Relaxed crystal structures

Mg16Zr16BN32 (P1), no spin, relaxed in r2SCAN:
{"group": "P1", "cell": {"a": 8.973, "b": 8.956, "c": 9.162, "alpha": 89.42, "beta": 89.53, "gamma": 89.63}, "sites": [["B", "1a", 0.0756, 0.0895, 0.102], ["Mg", "1a", 0.9661, 0.9699, 0.9474], ["Mg", "1a", -0.0013, 0.5039, 0.0027], ["Mg", "1a", 0.5086, -0.0013, -0.0041], ["Mg", "1a", 0.5007, 0.5029, 0.0002], ["Zr", "1a", 0.263, 0.263, 1.0002], ["Zr", "1a", 0.2419, 0.75, 0.0013], ["Zr", "1a", 0.7466, 0.2481, 0.0016], ["Zr", "1a", 0.745, 0.7447, -0.0019], ["Mg", "1a", 0.9952, 0.2647, 0.2685], ["Mg", "1a", 0.0003, 0.7478, 0.2478], ["Mg", "1a", 0.5024, 0.2539, 0.2548], ["Mg", "1a", 0.5008, 0.7485, 0.2486], ["Zr", "1a", 0.2675, 0.9983, 0.2636], ["Zr", "1a", 0.252, 0.5004, 0.2555], ["Zr", "1a", 0.7466, -0.001, 0.2467], ["Zr", "1a", 0.7492, 0.4992, 0.2512], ["Zr", "1a", -0.0008, -0.0004, 0.497], ["Zr", "1a", -0.0013, 0.5011, 0.5001], ["Zr", "1a", 0.505, -0.0009, 0.5027], ["Zr", "1a", 0.5015, 0.5024, 0.5016], ["Mg", "1a", 0.2534, 0.2519, 0.5006], ["Mg", "1a", 0.2511, 0.7494, 0.5], ["Mg", "1a", 0.7491, 0.2505, 0.5001], ["Mg", "1a", 0.7495, 0.7498, 0.4976], ["Zr", "1a", 0.0021, 0.2484, 0.7435], ["Zr", "1a", -0.0024, 0.7408, 0.7405], ["Zr", "1a", 0.5023, 0.2501, 0.7471], ["Zr", "1a", 0.4966, 0.7494, 0.7508], ["Mg", "1a", 0.2474, 0.0011, 0.7383], ["Mg", "1a", 0.2498, 0.5, 0.7477], ["Mg", "1a", 0.7445, -0.0011, 0.7394], ["Mg", "1a", 0.7489, 0.4977, 0.7505], ["N", "1a", 0.2042, 0.01, 0.0242], ["N", "1a", 0.2472, 0.5014, 0.0076], ["N", "1a", 0.7449, -0.0036, 0.0026], ["N", "1a", 0.7509, 0.4956, 0.0064], ["N", "1a", 0.0066, 0.2155, 0.0159], ["N", "1a", -0.0037, 0.7441, -0.0104], ["N", "1a", 0.5006, 0.2471, -0.006], ["N", "1a", 0.4945, 0.7528, -0.0062], ["N", "1a", 0.0113, 0.0229, 0.2378], ["N", "1a", 0.0004, 0.5017, 0.2568], ["N", "1a", 0.5048, 0.0009, 0.2549], ["N", "1a", 0.5012, 0.5036, 0.2581], ["N", "1a", 0.2571, 0.255, 0.2466], ["N", "1a", 0.2502, 0.7533, 0.2439], ["N", "1a", 0.7485, 0.2514, 0.2436], ["N", "1a", 0.7524, 0.7525, 0.2408], ["N", "1a", 0.2517, 0.0009, 0.4972], ["N", "1a", 0.2502, 0.5016, 0.4941], ["N", "1a", 0.7517, 0.0008, 0.4918], ["N", "1a", 0.7503, 0.5007, 0.4924], ["N", "1a", 0.0001, 0.2512, 0.5069], ["N", "1a", -0.0001, 0.7515, 0.4993], ["N", "1a", 0.5016, 0.251, 0.5089], ["N", "1a", 0.5004, 0.7512, 0.5086], ["N", "1a", -0.0028, -0.0029, 0.732], ["N", "1a", -0.0004, 0.4956, 0.7465], ["N", "1a", 0.4973, -0.0001, 0.7449], ["N", "1a", 0.4986, 0.4999, 0.7441], ["N", "1a", 0.2498, 0.249, 0.7592], ["N", "1a", 0.2472, 0.7519, 0.7592], ["N", "1a", 0.7521, 0.2484, 0.7585], ["N", "1a", 0.7488, 0.7479, 0.7559]]}

Mg8Zr16N23S (Pm), no spin, relaxed in r2SCAN:
{"group": "Pm", "cell": {"a": 6.452, "b": 9.07, "c": 9.676, "beta": 89.67}, "sites": [["S", "1a", 0.3821, 0, 0.5778], ["Mg", "1a", 0.1207, 0, 0.0816], ["Mg", "1a", 0.6374, 0, 0.4026], ["Zr", "1a", 0.1125, 0, 0.7652], ["Zr", "1a", 0.6434, 0, 0.7629], ["Zr", "1a", 0.1054, 0, 0.4011], ["Zr", "1a", 0.6225, 0, 0.0845], ["N", "1a", 0.8758, 0, 0.9225], ["N", "1a", 0.3717, 0, 0.9218], ["N", "1a", 0.8755, 0, 0.583], ["N", "1a", 0.3722, 0, 0.2481], ["N", "1a", 0.8712, 0, 0.2454], ["N", "1b", 0.3712, 0.5, 0.5859], ["Mg", "1b", 0.121, 0.5, 0.0802], ["Mg", "1b", 0.6216, 0.5, 0.4183], ["Zr", "1b", 0.1226, 0.5, 0.754], ["Zr", "1b", 0.6267, 0.5, 0.7489], ["Zr", "1b", 0.1242, 0.5, 0.4155], ["Zr", "1b", 0.6241, 0.5, 0.0833], ["N", "1b", 0.8706, 0.5, 0.9144], ["N", "1b", 0.3731, 0.5, 0.9176], ["N", "1b", 0.8737, 0.5, 0.5833], ["N", "1b", 0.3756, 0.5, 0.2504], ["N", "1b", 0.8755, 0.5, 0.2486], ["Mg", "2c", 0.8805, 0.2555, 0.9223], ["Mg", "2c", 0.3819, 0.2682, 0.5798], ["Zr", "2c", 0.8739, 0.2554, 0.2449], ["Zr", "2c", 0.3735, 0.2511, 0.2529], ["Zr", "2c", 0.8727, 0.248, 0.5847], ["Zr", "2c", 0.3715, 0.2497, 0.9166], ["N", "2c", 0.6295, 0.2517, 0.4122], ["N", "2c", 0.1282, 0.2518, 0.0867], ["N", "2c", 0.6236, 0.2507, 0.0822], ["N", "2c", 0.1218, 0.2507, 0.4155], ["N", "2c", 0.6247, 0.2507, 0.7518], ["N", "2c", 0.1224, 0.2503, 0.7513]]}

Mg8Zr16N23Se (Pm), no spin, relaxed in r2SCAN:
{"group": "Pm", "cell": {"a": 6.474, "b": 9.082, "c": 9.707, "beta": 89.54}, "sites": [["Se", "1a", 0.3844, 0, 0.5763], ["Mg", "1a", 0.1209, 0, 0.0819], ["Mg", "1a", 0.6412, 0, 0.3977], ["Zr", "1a", 0.1103, 0, 0.7685], ["Zr", "1a", 0.6479, 0, 0.7668], ["Zr", "1a", 0.1004, 0, 0.3976], ["Zr", "1a", 0.6209, 0, 0.0847], ["N", "1a", 0.8766, 0, 0.9253], ["N", "1a", 0.3716, 0, 0.9225], ["N", "1a", 0.8768, 0, 0.5832], ["N", "1a", 0.3704, 0, 0.2471], ["N", "1a", 0.8695, 0, 0.2432], ["N", "1b", 0.371, 0.5, 0.5866], ["Mg", "1b", 0.1214, 0.5, 0.08], ["Mg", "1b", 0.6221, 0.5, 0.4181], ["Zr", "1b", 0.1231, 0.5, 0.7541], ["Zr", "1b", 0.6287, 0.5, 0.7498], ["Zr", "1b", 0.1221, 0.5, 0.4143], ["Zr", "1b", 0.6234, 0.5, 0.0843], ["N", "1b", 0.8701, 0.5, 0.9144], ["N", "1b", 0.3739, 0.5, 0.9174], ["N", "1b", 0.8742, 0.5, 0.584], ["N", "1b", 0.3748, 0.5, 0.2503], ["N", "1b", 0.8751, 0.5, 0.2481], ["Mg", "2c", 0.8805, 0.2567, 0.9233], ["Mg", "2c", 0.3834, 0.2725, 0.5793], ["Zr", "2c", 0.8725, 0.2564, 0.2448], ["Zr", "2c", 0.3721, 0.2513, 0.2526], ["Zr", "2c", 0.8745, 0.2469, 0.586], ["Zr", "2c", 0.3715, 0.2494, 0.9162], ["N", "2c", 0.6303, 0.2528, 0.411], ["N", "2c", 0.1287, 0.2526, 0.0871], ["N", "2c", 0.6223, 0.2508, 0.0823], ["N", "2c", 0.12, 0.251, 0.4145], ["N", "2c", 0.6263, 0.2514, 0.753], ["N", "2c", 0.1221, 0.251, 0.7525]]}
